Relaxed structures from a DFT study of the Σ5 (430)/(100)[001] asymmetric tilt grain boundary in CsCl-type IrAl

They can include metastable forms and reference structures, such as a clean host or a free molecule. Learned potentials proposed many of the starting structures, and made any amorphous part.

One form of the boundary (94 Al and 94 Ir atoms), relaxed in r2SCAN:
188
Lattice="5.9872 0 -0.0006 0 14.968 0.0048 -2.9839 -4.1802 29.1566" pbc="T T T"
Ir 1.497 7.483 0.005
Al 0.006 9.581 0.27
Al 2.988 9.582 0.264
Ir 1.497 11.688 0.579
Ir 4.49 11.685 0.577
Al -0.002 13.784 0.86
Al 2.996 13.784 0.86
Ir 1.497 0.902 1.207
Ir 4.49 0.891 1.204
Al 0 2.991 1.565
Al 2.993 2.991 1.565
Ir 1.495 5.104 1.8
Ir 4.491 5.1 1.792
Al 0.008 7.173 2.13
Al 2.986 7.173 2.135
Ir 4.485 9.289 2.328
Ir 1.501 9.287 2.355
Al 0.005 11.386 2.687
Al 2.99 11.386 2.691
Ir 1.498 13.53 2.941
Ir 4.491 13.521 2.951
Al -0.001 0.687 3.372
Al 2.996 0.687 3.372
Ir 1.497 2.718 3.578
Ir 4.49 2.712 3.562
Al 0.012 4.774 3.944
Al 2.98 4.777 3.937
Ir 4.494 6.861 4.18
Ir 1.499 6.952 4.273
Al -0.046 9 4.389
Al 3.038 8.991 4.451
Ir 1.5 11.051 4.798
Ir 4.495 11.13 4.788
Al 0.014 13.192 4.941
Al 2.982 13.189 4.942
Ir 1.498 0.354 5.464
Ir 4.491 0.367 5.47
Ir 1.501 4.431 5.93
Ir 4.481 4.355 5.898
Ir 4.552 8.711 6.4
Al -0.092 6.353 6.502
Al 3.071 6.408 6.482
Al 1.363 8.677 6.598
Al 0.009 2.393 6.696
Al 2.984 2.388 6.704
Al -0.035 11.18 7.012
Al 3.021 11.15 7.005
Al 0.001 -0.63 7.275
Al 2.997 -0.631 7.275
Ir 1.499 0.936 8.517
Ir 4.493 0.935 8.52
Ir 4.494 3.861 8.548
Ir 1.5 6.939 8.49
Ir 1.499 3.853 8.552
Ir 4.494 6.975 8.583
Ir 1.5 12.82 8.627
Ir 4.493 12.818 8.621
Ir 1.502 9.926 8.684
Ir 4.495 9.895 8.737
Al 0.003 5.401 9.907
Al 2.997 5.399 9.908
Al -0.001 2.469 9.988
Al 3 2.469 9.988
Al 0.004 -0.6 10.057
Al 2.995 -0.598 10.057
Al 0.023 8.362 10.06
Al 2.978 8.362 10.058
Al 0.001 11.357 10.133
Al 3.001 11.36 10.134
Ir 1.5 0.926 11.521
Ir 4.494 0.924 11.523
Ir 1.5 3.923 11.554
Ir 4.494 3.92 11.557
Ir 1.501 6.876 11.581
Ir 4.494 6.875 11.582
Ir 1.5 12.881 11.627
Ir 4.494 12.887 11.625
Ir 1.501 9.868 11.662
Ir 4.494 9.875 11.665
Al 0.003 2.431 13.021
Al 2.997 2.431 13.021
Al 0.004 -0.57 13.055
Al 2.996 -0.57 13.055
Al 0.002 5.399 13.05
Al 2.998 5.399 13.05
Al 0 8.361 13.092
Al 3 8.361 13.092
Al 0.003 11.37 13.111
Al 2.998 11.37 13.111
Ir 1.5 0.93 14.522
Ir 4.494 0.929 14.523
Ir 1.5 -2.085 14.579
Ir 4.494 -2.085 14.578
Ir 1.5 3.913 14.559
Ir 4.494 3.913 14.562
Ir -1.493 6.884 14.596
Ir 1.5 6.884 14.599
Ir -1.493 9.868 14.635
Ir 1.5 9.868 14.635
Al 0.003 -0.572 16.047
Al 2.997 -0.572 16.047
Al 0 2.436 16.065
Al 3 2.436 16.065
Al 0.002 5.398 16.107
Al 2.998 5.398 16.107
Al 0.003 8.366 16.137
Al 2.997 8.366 16.137
Al 0.005 11.367 16.103
Al 2.996 11.367 16.102
Ir -1.494 -2.09 17.533
Ir 1.5 -2.084 17.53
Ir -1.493 0.922 17.492
Ir 1.5 0.929 17.496
Ir -1.493 3.923 17.575
Ir 1.5 3.921 17.577
Ir -1.494 6.878 17.6
Ir 1.5 6.874 17.603
Ir -1.493 9.873 17.634
Ir 1.501 9.871 17.637
Al -0.001 -0.563 19.024
Al 2.999 -0.56 19.025
Al 0.022 2.435 19.1
Al 2.977 2.436 19.098
Al 0.005 11.395 19.101
Al 2.996 11.397 19.101
Al 0.003 5.398 19.25
Al 0 8.328 19.169
Al 3.001 8.328 19.169
Al 2.997 5.396 19.251
Ir -1.495 0.902 20.42
Ir -1.493 -2.021 20.537
Ir 1.5 -2.023 20.531
Ir 1.498 0.871 20.474
Ir -1.494 3.823 20.575
Ir -1.493 6.936 20.61
Ir 1.501 6.944 20.606
Ir -1.493 9.863 20.638
Ir 1.501 9.861 20.641
Ir 1.5 3.858 20.667
Al 0.004 11.428 21.882
Al 2.999 11.427 21.883
Al 3.035 -0.382 22.145
Al -0.021 -0.353 22.153
Al 0.016 8.409 22.454
Al 2.991 8.404 22.462
Al 1.637 2.121 22.559
Al -0.071 4.39 22.675
Al 3.092 4.444 22.655
Ir -1.552 2.086 22.758
Ir 1.499 6.367 23.227
Ir -1.481 6.442 23.259
Ir -1.491 10.431 23.688
Ir 1.502 10.443 23.694
Al 0.018 -2.392 24.216
Al 2.987 -2.394 24.217
Ir -1.495 -0.333 24.37
Ir 1.501 -0.254 24.359
Al -0.037 1.806 24.707
Al 3.046 1.798 24.768
Ir 1.501 3.845 24.884
Ir -1.493 3.936 24.978
Al 0.021 6.02 25.221
Al 2.988 6.023 25.213
Ir -1.49 8.085 25.595
Ir 1.504 8.079 25.579
Al 0.004 10.11 25.785
Al 3.002 10.11 25.786
Ir -1.49 -2.724 26.207
Ir 1.503 -2.733 26.217
Al 0.01 -0.588 26.467
Al 2.995 -0.589 26.47
Ir -1.484 1.508 26.829
Ir 1.499 1.51 26.803
Al 0.014 3.624 27.022
Al 2.992 3.624 27.028
Ir -1.491 5.698 27.366
Ir 1.505 5.693 27.357
Al 0.007 7.807 27.593
Al 3 7.807 27.593
Ir -1.49 9.906 27.954
Ir 1.503 9.895 27.951
Al 0.005 -2.987 28.298
Al 3.002 -2.987 28.298
Ir -1.49 -0.888 28.58
Ir 1.503 -0.89 28.579
Al 0.013 1.215 28.893
Al 2.994 1.216 28.887
Ir 1.503 3.314 29.153

One form of the boundary (94 Al and 94 Ir atoms), relaxed in r2SCAN:
188
Lattice="5.9872 0 0.0001 0 14.968 0.011 0.0045 -4.1977 29.1541" pbc="T T T"
Ir 0 0 0
Ir 2.994 0 0
Al 1.5 2.097 0.27
Al 4.487 2.098 0.265
Ir 0 4.204 0.575
Ir 2.994 4.201 0.582
Al 1.494 6.3 0.86
Al 4.493 6.3 0.86
Ir 0 8.375 1.206
Ir 2.994 8.385 1.203
Al 1.496 10.475 1.564
Al 4.491 10.474 1.564
Ir 2.993 12.588 1.8
Ir 5.987 12.583 1.791
Al 1.504 14.657 2.141
Al 4.484 14.657 2.146
Ir 5.982 1.806 2.33
Ir 2.998 1.801 2.354
Al 1.502 3.902 2.688
Al 4.487 3.901 2.692
Ir 2.994 6.047 2.941
Ir 0 6.035 2.951
Al 1.495 8.171 3.372
Al 4.493 8.171 3.372
Ir 2.993 10.202 3.576
Ir 5.987 10.195 3.563
Al 1.507 12.257 3.944
Al 4.478 12.26 3.937
Ir 0.003 14.344 4.18
Ir 2.996 -0.534 4.273
Al 1.452 1.514 4.39
Al 4.535 1.505 4.452
Ir 0.005 3.644 4.79
Ir 2.997 3.567 4.798
Al 1.511 5.706 4.94
Al 4.479 5.704 4.942
Ir 0 7.848 5.469
Ir 2.994 7.839 5.464
Ir 5.977 11.837 5.899
Ir 2.997 11.911 5.929
Ir 0.063 1.224 6.401
Al 1.404 13.834 6.502
Al 4.567 13.89 6.482
Al 2.857 1.189 6.599
Al 1.504 9.874 6.694
Al 4.481 9.87 6.703
Al 1.461 3.694 7.013
Al 4.517 3.663 7.005
Al 1.497 6.852 7.275
Al 4.492 6.851 7.275
Ir 2.996 -0.548 8.491
Ir 0.002 8.416 8.52
Ir 2.995 8.418 8.517
Ir 0.002 11.343 8.549
Ir 0.003 -0.512 8.583
Ir 0.002 5.332 8.621
Ir 2.996 5.334 8.626
Ir 2.995 11.336 8.551
Ir 0.004 2.409 8.738
Ir 2.998 2.439 8.683
Al 1.499 12.883 9.907
Al 4.493 12.881 9.908
Al 1.495 9.951 9.988
Al 4.496 9.951 9.988
Al 1.519 0.875 10.06
Al 4.474 0.876 10.057
Al 1.497 3.871 10.133
Al 4.497 3.873 10.134
Al 1.5 6.882 10.056
Al 4.491 6.884 10.057
Ir 0.002 8.405 11.523
Ir 2.996 8.407 11.521
Ir 0.002 -0.612 11.582
Ir 2.996 -0.611 11.58
Ir 0.002 5.4 11.625
Ir 2.996 5.395 11.627
Ir 0.003 11.401 11.558
Ir 2.996 11.404 11.554
Ir 0.002 2.388 11.665
Ir 2.996 2.382 11.661
Al 1.499 9.913 13.021
Al 4.493 9.913 13.02
Al 1.496 0.874 13.092
Al 4.496 0.874 13.092
Al 1.499 3.883 13.11
Al 4.493 3.883 13.111
Al 1.5 6.912 13.055
Al 4.492 6.912 13.055
Al 1.498 12.881 13.05
Al 4.494 12.881 13.05
Ir 0.002 8.41 14.522
Ir 2.996 8.411 14.522
Ir 0.003 -0.603 14.595
Ir 2.996 -0.602 14.599
Ir 0.003 2.382 14.635
Ir 2.996 2.381 14.635
Ir 0.002 5.396 14.579
Ir 2.996 5.396 14.579
Ir 0.002 11.394 14.562
Ir 2.996 11.394 14.559
Al 1.499 6.909 16.047
Al 4.493 6.909 16.047
Al 1.498 -2.089 16.107
Al 4.494 -2.089 16.107
Al 1.499 0.879 16.137
Al 4.493 0.879 16.136
Al 1.5 3.88 16.102
Al 4.492 3.88 16.102
Al 1.496 9.918 16.065
Al 4.496 9.918 16.065
Ir 0.002 5.391 17.533
Ir 2.996 5.397 17.53
Ir 0.003 8.403 17.492
Ir 2.996 8.41 17.496
Ir 0.002 -0.609 17.599
Ir 2.996 -0.613 17.603
Ir 0.003 2.386 17.634
Ir 2.996 2.384 17.636
Ir 0.003 11.404 17.575
Ir 2.996 11.403 17.577
Al 1.495 6.918 19.023
Al 4.495 6.921 19.024
Al 1.501 3.908 19.1
Al 4.492 3.909 19.101
Al 1.518 9.916 19.1
Al 4.473 9.917 19.098
Al 1.498 -2.089 19.249
Al 4.493 -2.091 19.25
Al 1.496 0.841 19.169
Al 4.497 0.841 19.169
Ir 5.988 8.383 20.42
Ir 0.003 5.46 20.536
Ir 2.996 5.458 20.531
Ir 2.994 8.353 20.474
Ir 5.99 -0.551 20.608
Ir 2.997 -0.544 20.606
Ir 0.003 2.375 20.638
Ir 2.997 2.373 20.64
Ir 5.989 11.304 20.574
Ir 2.996 11.339 20.667
Al 1.5 3.94 21.882
Al 4.495 3.939 21.882
Al 4.531 7.098 22.144
Al 1.475 7.128 22.152
Al 1.511 0.922 22.454
Al 4.488 0.918 22.463
Al 3.135 9.603 22.558
Al 1.425 -3.098 22.675
Al 4.588 -3.042 22.655
Ir 5.929 9.568 22.756
Ir 2.995 -1.119 23.228
Ir 0.015 -1.046 23.258
Ir 0.004 2.944 23.688
Ir 2.998 2.952 23.694
Al 1.513 5.088 24.215
Al 4.481 5.085 24.217
Ir 5.987 7.147 24.367
Ir 2.995 7.225 24.359
Al 1.457 9.286 24.705
Al 4.54 9.277 24.768
Ir 2.996 11.325 24.884
Ir 5.989 -3.553 24.977
Al 1.514 -1.469 25.22
Al 4.485 -1.466 25.213
Ir 0.005 0.596 25.594
Ir 2.999 0.59 25.581
Al 1.499 2.621 25.785
Al 4.497 2.621 25.786
Ir 2.998 4.745 26.216
Ir 0.004 4.757 26.206
Al 1.504 6.891 26.465
Al 4.49 6.89 26.469
Ir 0.01 8.985 26.827
Ir 2.994 8.991 26.803
Al 1.508 -3.865 27.011
Al 4.488 -3.865 27.016
Ir 0.005 -1.791 27.366
Ir 2.999 -1.796 27.357
Al 1.501 0.317 27.593
Al 4.496 0.317 27.593
Ir 0.005 2.417 27.951
Ir 2.998 2.406 27.954
Al 1.499 4.492 28.297
Al 4.498 4.492 28.297
Ir 0.005 6.588 28.582
Ir 2.998 6.591 28.575
Al 1.505 8.694 28.892
Al 4.492 8.694 28.887

One form of the boundary (51 Al and 51 Ir atoms), relaxed in r2SCAN:
102
Lattice="2.9936 0 0 0 14.968 -0.0012 0 0.833 31.5957" pbc="T T T"
Al 0 0 0
Ir 1.497 2.103 0.381
Al 0 4.188 0.722
Ir 1.497 6.289 0.942
Al 0 8.393 1.149
Ir 1.497 10.484 1.387
Al 0 12.582 1.709
Ir 1.497 14.661 2.053
Al 0 1.806 2.492
Ir 1.497 3.91 2.811
Al 0 5.983 3.093
Ir 1.497 8.105 3.229
Al 0 10.203 3.507
Ir 1.497 12.277 3.747
Al 0 14.379 4.195
Ir 1.497 1.456 4.506
Al 0 3.56 5.092
Ir 1.497 5.674 5.191
Al 0 7.853 5.328
Ir 1.497 10.008 5.578
Al 0 12.066 5.887
Ir 1.497 14.055 6.196
Ir 0 1.711 6.894
Al 0 5.7 7.367
Ir 1.497 7.717 7.351
Al 0 9.745 7.723
Al 1.497 3.271 8.214
Al 1.497 12.515 8.34
Al 1.497 0.289 8.385
Ir 0 4.812 9.698
Ir 0 1.847 9.846
Ir 0 7.888 9.768
Ir 0 11.008 9.813
Ir 0 13.901 9.982
Al 1.497 6.39 11.118
Al 1.497 9.388 11.146
Al 1.497 3.429 11.224
Al 1.497 0.418 11.374
Al 1.497 12.366 11.36
Ir 0 4.926 12.748
Ir 0 1.934 12.806
Ir 0 7.897 12.76
Ir 0 10.863 12.826
Ir 0 13.874 12.913
Al 1.497 6.423 14.238
Al 1.497 0.423 14.321
Al 1.497 3.452 14.26
Al 1.497 9.365 14.274
Al 1.497 12.345 14.333
Ir 0 1.936 15.757
Ir 0 4.94 15.767
Ir 0 7.899 15.798
Ir 0 10.859 15.829
Ir 0 13.863 15.839
Al 1.497 3.454 17.263
Al 1.497 6.433 17.322
Al 1.497 12.346 17.336
Al 1.497 15.376 17.275
Al 1.497 9.375 17.358
Ir 0 1.924 18.683
Ir 0 4.936 18.77
Ir 0 7.901 18.836
Ir 0 10.872 18.847
Ir 0 13.865 18.79
Al 1.497 3.433 20.236
Al 1.497 15.38 20.222
Al 1.497 6.411 20.45
Al 1.497 12.369 20.372
Al 1.497 9.408 20.477
Ir 0 1.898 21.614
Ir 0 13.951 21.75
Ir 0 4.79 21.783
Ir 0 7.91 21.828
Ir 0 10.987 21.897
Al 1.497 15.509 23.21
Al 1.497 3.283 23.256
Al 1.497 12.527 23.382
Al 0 6.054 23.873
Ir 1.497 8.081 24.245
Al 0 10.099 24.229
Ir 0 14.087 24.702
Ir 1.497 1.744 25.4
Al 0 3.733 25.708
Ir 1.497 5.79 26.018
Al 0 7.945 26.267
Ir 1.497 10.124 26.405
Al 0 12.238 26.503
Ir 1.497 14.342 27.089
Al 0 1.42 27.401
Ir 1.497 3.521 27.849
Al 0 5.595 28.089
Ir 1.497 7.693 28.367
Al 0 9.815 28.502
Ir 1.497 11.889 28.785
Al 0 13.992 29.103
Ir 1.497 1.137 29.543
Al 0 3.216 29.886
Ir 1.497 5.315 30.209
Al 0 7.405 30.446
Ir 1.497 9.51 30.654
Al 0 11.61 30.873
Ir 1.497 13.695 31.215

One form of the boundary (48 Al and 48 Ir atoms), relaxed in r2SCAN:
96
Lattice="2.9936 0 0 0 14.968 0.0021 0 -5.2536 30.0347" pbc="T T T"
Al 1.497 7.484 0
Ir 0 9.584 0.31
Al 1.497 11.683 0.638
Ir 0 13.776 0.915
Al 1.497 0.891 1.203
Ir 0 2.994 1.443
Al 1.497 5.1 1.794
Ir 0 7.192 2.074
Al 1.497 9.287 2.409
Ir 0 11.383 2.697
Al 1.497 13.486 3.067
Ir 0 0.606 3.282
Al 1.497 2.722 3.522
Ir 0 4.822 3.828
Al 1.497 6.874 4.242
Ir 0 8.97 4.442
Al 1.497 11.092 4.853
Ir 0 13.168 5.114
Al 1.497 0.323 5.532
Ir 0 2.497 5.528
Al 1.497 4.507 6.148
Ir 0 6.579 6.298
Al 1.497 8.682 6.613
Ir 0 10.765 6.846
Ir 1.497 13.555 7.507
Ir 1.497 1.94 7.708
Al 0 0.217 8.831
Al 0 6.443 8.794
Al 0 3.429 8.996
Al 0 9.462 9.014
Al 0 12.177 8.995
Ir 1.497 4.922 10.422
Ir 1.497 7.888 10.428
Ir 1.497 -1.178 10.494
Ir 1.497 1.854 10.521
Ir 1.497 10.827 10.645
Al 0 0.362 11.944
Al 0 3.392 11.941
Al 0 6.384 11.956
Al 0 9.308 12.042
Al 0 12.336 12.037
Ir 1.497 -1.12 13.481
Ir 1.497 1.883 13.479
Ir 1.497 4.873 13.498
Ir 1.497 7.833 13.548
Ir 1.497 10.827 13.599
Al 0 -2.625 15.018
Al 0 0.394 14.973
Al 0 3.38 14.991
Al 0 6.339 15.045
Al 0 9.324 15.063
Ir 1.497 -1.109 16.437
Ir 1.497 1.886 16.487
Ir 1.497 4.846 16.538
Ir 1.497 7.836 16.556
Ir 1.497 10.839 16.554
Al 0 -2.617 17.999
Al 0 0.411 17.993
Al 0 3.335 18.08
Al 0 6.327 18.095
Al 0 9.356 18.091
Ir 1.497 -1.109 19.391
Ir 1.497 7.865 19.515
Ir 1.497 10.896 19.542
Ir 1.497 1.831 19.607
Ir 1.497 4.796 19.614
Al 0 -2.459 21.04
Al 0 0.256 21.022
Al 0 6.289 21.039
Al 0 3.275 21.241
Al 0 9.502 21.204
Ir 1.497 7.778 22.328
Ir 1.497 -3.837 22.528
Ir 0 -1.047 23.19
Al 1.497 1.037 23.423
Ir 0 3.139 23.737
Al 1.497 5.212 23.888
Ir 0 7.222 24.508
Al 1.497 9.395 24.503
Ir 0 -3.449 24.922
Al 1.497 -1.373 25.182
Ir 0 0.749 25.593
Al 1.497 2.844 25.793
Ir 0 4.896 26.208
Al 1.497 6.996 26.514
Ir 0 9.113 26.754
Al 1.497 -3.768 26.969
Ir 0 -1.665 27.338
Al 1.497 0.432 27.627
Ir 0 2.527 27.961
Al 1.497 4.618 28.242
Ir 0 6.725 28.592
Al 1.497 8.828 28.832
Ir 0 -4.057 29.121
Al 1.497 -1.965 29.397
Ir 0 0.135 29.726

One form of the boundary (47 Al and 47 Ir atoms), relaxed in r2SCAN:
94
Lattice="2.9936 0 0 0 14.968 0.0039 0 3.4257 29.2954" pbc="T T T"
Al 0 0 0
Ir 1.497 2.071 0.32
Al 0 4.154 0.639
Ir 1.497 6.265 0.88
Al 0 8.401 1.175
Ir 1.497 10.529 1.456
Al 0 12.624 1.804
Ir 1.497 14.685 2.118
Al 0 1.786 2.474
Ir 1.497 3.874 2.697
Al 0 5.984 2.986
Ir 1.497 8.098 3.194
Al 0 10.231 3.529
Ir 1.497 12.336 3.884
Al 0 14.435 4.352
Ir 1.497 1.554 4.543
Al 0 3.602 4.946
Ir 1.497 5.718 4.991
Al 0 7.795 5.35
Ir 1.497 9.952 5.518
Al 0 12.022 6.043
Ir 1.497 14.073 6.397
Al 1.497 1.702 7.049
Al 1.497 4.841 7.264
Ir 1.497 7.853 7.386
Al 0 9.862 7.666
Ir 0 3.174 8.565
Ir 0 12.274 8.588
Ir 0 15.16 8.598
Ir 0 6.108 8.87
Al 1.497 7.845 10.012
Al 1.497 10.785 10.021
Al 1.497 1.675 10.066
Al 1.497 13.682 10.058
Al 1.497 4.613 10.212
Ir 0 9.233 11.579
Ir 0 12.2 11.645
Ir 0 15.175 11.635
Ir 0 3.171 11.679
Ir 0 6.219 11.712
Al 1.497 1.691 13.147
Al 1.497 7.73 13.12
Al 1.497 10.691 13.116
Al 1.497 13.678 13.123
Al 1.497 4.728 13.151
Ir 0 9.201 14.647
Ir 0 12.181 14.628
Ir 0 15.181 14.637
Ir 0 3.22 14.658
Ir 0 6.22 14.666
Al 1.497 13.673 16.144
Al 1.497 16.71 16.147
Al 1.497 4.723 16.172
Al 1.497 7.711 16.178
Al 1.497 10.671 16.174
Ir 0 6.202 17.65
Ir 0 12.182 17.582
Ir 0 15.23 17.615
Ir 0 3.227 17.659
Ir 0 9.169 17.715
Al 1.497 13.788 19.083
Al 1.497 4.719 19.237
Al 1.497 16.727 19.229
Al 1.497 7.616 19.273
Al 1.497 10.557 19.282
Ir 0 12.294 20.424
Ir 0 3.241 20.697
Ir 0 6.127 20.707
Ir 0 15.227 20.729
Al 0 8.54 21.629
Ir 1.497 10.548 21.909
Al 1.497 13.56 22.03
Al 1.497 16.7 22.245
Ir 1.497 4.328 22.897
Al 0 6.379 23.251
Ir 1.497 8.449 23.776
Al 0 10.606 23.944
Ir 1.497 12.684 24.304
Al 0 14.799 24.348
Ir 1.497 16.847 24.751
Al 0 3.966 24.942
Ir 1.497 6.066 25.411
Al 0 8.171 25.765
Ir 1.497 10.304 26.1
Al 0 12.418 26.308
Ir 1.497 14.527 26.597
Al 0 16.615 26.821
Ir 1.497 3.716 27.177
Al 0 5.777 27.491
Ir 1.497 7.872 27.838
Al 0 10.001 28.119
Ir 1.497 12.136 28.415
Al 0 14.247 28.655
Ir 1.497 16.331 28.975

One form of the boundary (86 Al and 86 Ir atoms), relaxed in r2SCAN:
172
Lattice="5.9872 0 0.0003 0 14.968 -0.0014 0.0437 2.7899 26.7672" pbc="T T T"
Ir 1.497 -0.001 0.003
Ir 4.492 14.966 -0.002
Al 0.001 2.081 0.391
Al 2.99 2.081 0.401
Ir 1.495 4.168 0.637
Ir 4.489 4.165 0.63
Al 2.992 6.274 0.928
Al 5.987 6.274 0.928
Ir 1.498 8.395 1.148
Ir 4.491 8.391 1.149
Al 2.997 10.486 1.456
Al 5.987 10.486 1.457
Ir 1.499 12.618 1.722
Ir 4.491 12.618 1.72
Al 2.997 14.709 2.139
Al 5.988 14.71 2.141
Ir 1.491 1.809 2.483
Ir 4.492 1.809 2.476
Al 2.999 3.904 2.79
Al 5.972 3.902 2.788
Ir 1.494 5.989 2.966
Ir 4.489 5.979 2.964
Al 2.994 8.1 3.242
Al 5.987 8.1 3.242
Ir 1.498 10.229 3.541
Ir 4.491 10.231 3.54
Al 2.995 12.254 3.736
Al 5.988 12.252 3.734
Ir 1.502 14.369 4.246
Ir 4.502 14.369 4.25
Al 3.007 1.5 4.734
Ir 1.487 3.638 4.815
Al 5.973 1.482 4.916
Ir 4.486 3.622 4.86
Al 3 5.768 5.191
Al 5.987 5.771 5.193
Ir 1.5 7.869 5.186
Ir 4.492 7.87 5.18
Al 3.01 10.088 5.763
Al 5.994 10.086 5.763
Al 0.04 13.4 6.09
Al 2.994 13.407 6.09
Al 1.671 2.723 7.019
Ir 1.512 5.845 7.325
Ir 4.504 5.912 7.31
Ir 4.517 14.922 7.35
Ir 1.52 15.031 7.349
Ir 4.474 2.834 7.367
Ir 1.52 11.816 7.403
Ir 4.512 11.826 7.392
Ir 1.515 8.918 7.557
Ir 4.509 8.918 7.556
Al 5.976 4.385 8.73
Al 5.986 1.437 8.84
Al 3.051 4.407 8.762
Al 0.019 7.334 8.817
Al 3.011 7.336 8.819
Al 0.025 13.382 8.828
Al 3.013 13.38 8.83
Al 3.055 1.404 8.879
Al 0.016 10.369 8.925
Al 3.02 10.369 8.926
Ir 1.518 2.899 10.332
Ir 4.514 2.896 10.387
Ir 1.516 5.847 10.355
Ir 4.514 5.861 10.377
Ir 1.518 8.865 10.441
Ir 4.512 8.868 10.446
Ir 1.519 11.895 10.426
Ir 4.513 11.894 10.429
Ir 1.518 14.884 10.358
Ir 4.519 14.868 10.368
Al 0.029 1.407 11.86
Al 3.011 1.407 11.861
Al 0.027 4.379 11.86
Al 3.011 4.379 11.86
Al 0.025 7.369 11.867
Al 3.012 7.367 11.864
Al 0.023 10.37 11.892
Al 3.015 10.37 11.891
Al 0.027 13.38 11.883
Al 3.013 13.383 11.88
Ir 1.519 2.885 13.395
Ir 4.513 2.883 13.391
Ir 1.519 5.872 13.36
Ir 4.512 5.872 13.365
Ir 1.52 8.877 13.383
Ir 4.513 8.878 13.385
Ir 1.52 11.883 13.403
Ir 4.513 11.884 13.407
Ir 1.52 14.873 13.377
Ir 4.513 14.87 13.372
Al 3.019 4.373 14.887
Al 6.006 4.375 14.884
Al 3.017 7.386 14.876
Al 6.009 7.386 14.876
Al 3.02 10.388 14.903
Al 6.007 10.386 14.901
Al 3.022 13.376 14.908
Al 6.005 13.377 14.908
Al 3.022 16.348 14.906
Al 6.004 16.348 14.907
Ir 1.52 5.861 16.338
Ir 4.514 5.86 16.341
Ir 1.52 8.887 16.322
Ir 4.514 8.891 16.327
Ir 1.514 2.887 16.399
Ir 4.514 2.872 16.409
Ir 1.518 11.895 16.39
Ir 4.516 11.908 16.412
Ir 1.519 14.859 16.381
Ir 4.514 14.856 16.436
Al 0.029 7.386 17.842
Al 3.013 7.386 17.842
Al 3.019 4.376 17.938
Al 6.007 4.374 17.94
Al 3.021 10.419 17.949
Al 0.046 16.318 17.928
Al 2.977 16.351 17.888
Al 6.014 10.422 17.951
Al 2.981 13.349 18.005
Al 0.057 13.371 18.037
Ir 1.523 8.838 19.211
Ir 4.517 8.838 19.211
Ir 4.512 2.724 19.418
Ir 1.515 2.833 19.418
Ir 1.52 5.929 19.376
Ir 4.513 5.94 19.365
Ir 4.52 11.91 19.442
Ir 1.558 14.922 19.401
Ir 1.528 11.843 19.458
Al 4.362 15.032 19.748
Al 3.038 4.348 20.677
Al 5.993 4.355 20.677
Al 0.038 7.669 21.005
Al 3.023 7.668 21.004
Ir 1.54 9.885 21.588
Ir 4.533 9.886 21.581
Al 0.045 11.984 21.575
Al 3.032 11.987 21.576
Ir 1.546 14.134 21.908
Al 0.06 16.274 21.852
Ir 4.546 14.117 21.953
Al 3.025 16.255 22.034
Ir 1.531 3.387 22.518
Ir 4.53 3.387 22.521
Al 0.044 5.504 23.033
Al 3.038 5.502 23.031
Ir 1.542 7.524 23.227
Ir 4.535 7.526 23.226
Al 0.045 9.655 23.525
Al 3.038 9.656 23.526
Ir 1.544 11.777 23.803
Ir 4.538 11.767 23.801
Al 0.06 13.853 23.98
Al 3.034 13.851 23.977
Ir 1.54 15.946 24.291
Ir 4.541 15.946 24.284
Al 0.044 3.046 24.627
Al 3.035 3.046 24.629
Ir 1.541 5.138 25.047
Ir 4.533 5.137 25.046
Al 0.045 7.269 25.311
Al 3.036 7.269 25.311
Ir 1.541 9.364 25.619
Ir 4.535 9.36 25.619
Al 0.045 11.481 25.84
Al 3.041 11.481 25.84
Ir 1.544 13.59 26.137
Ir 4.538 13.587 26.131
Al 0.044 15.674 26.376
Al 3.043 15.675 26.367
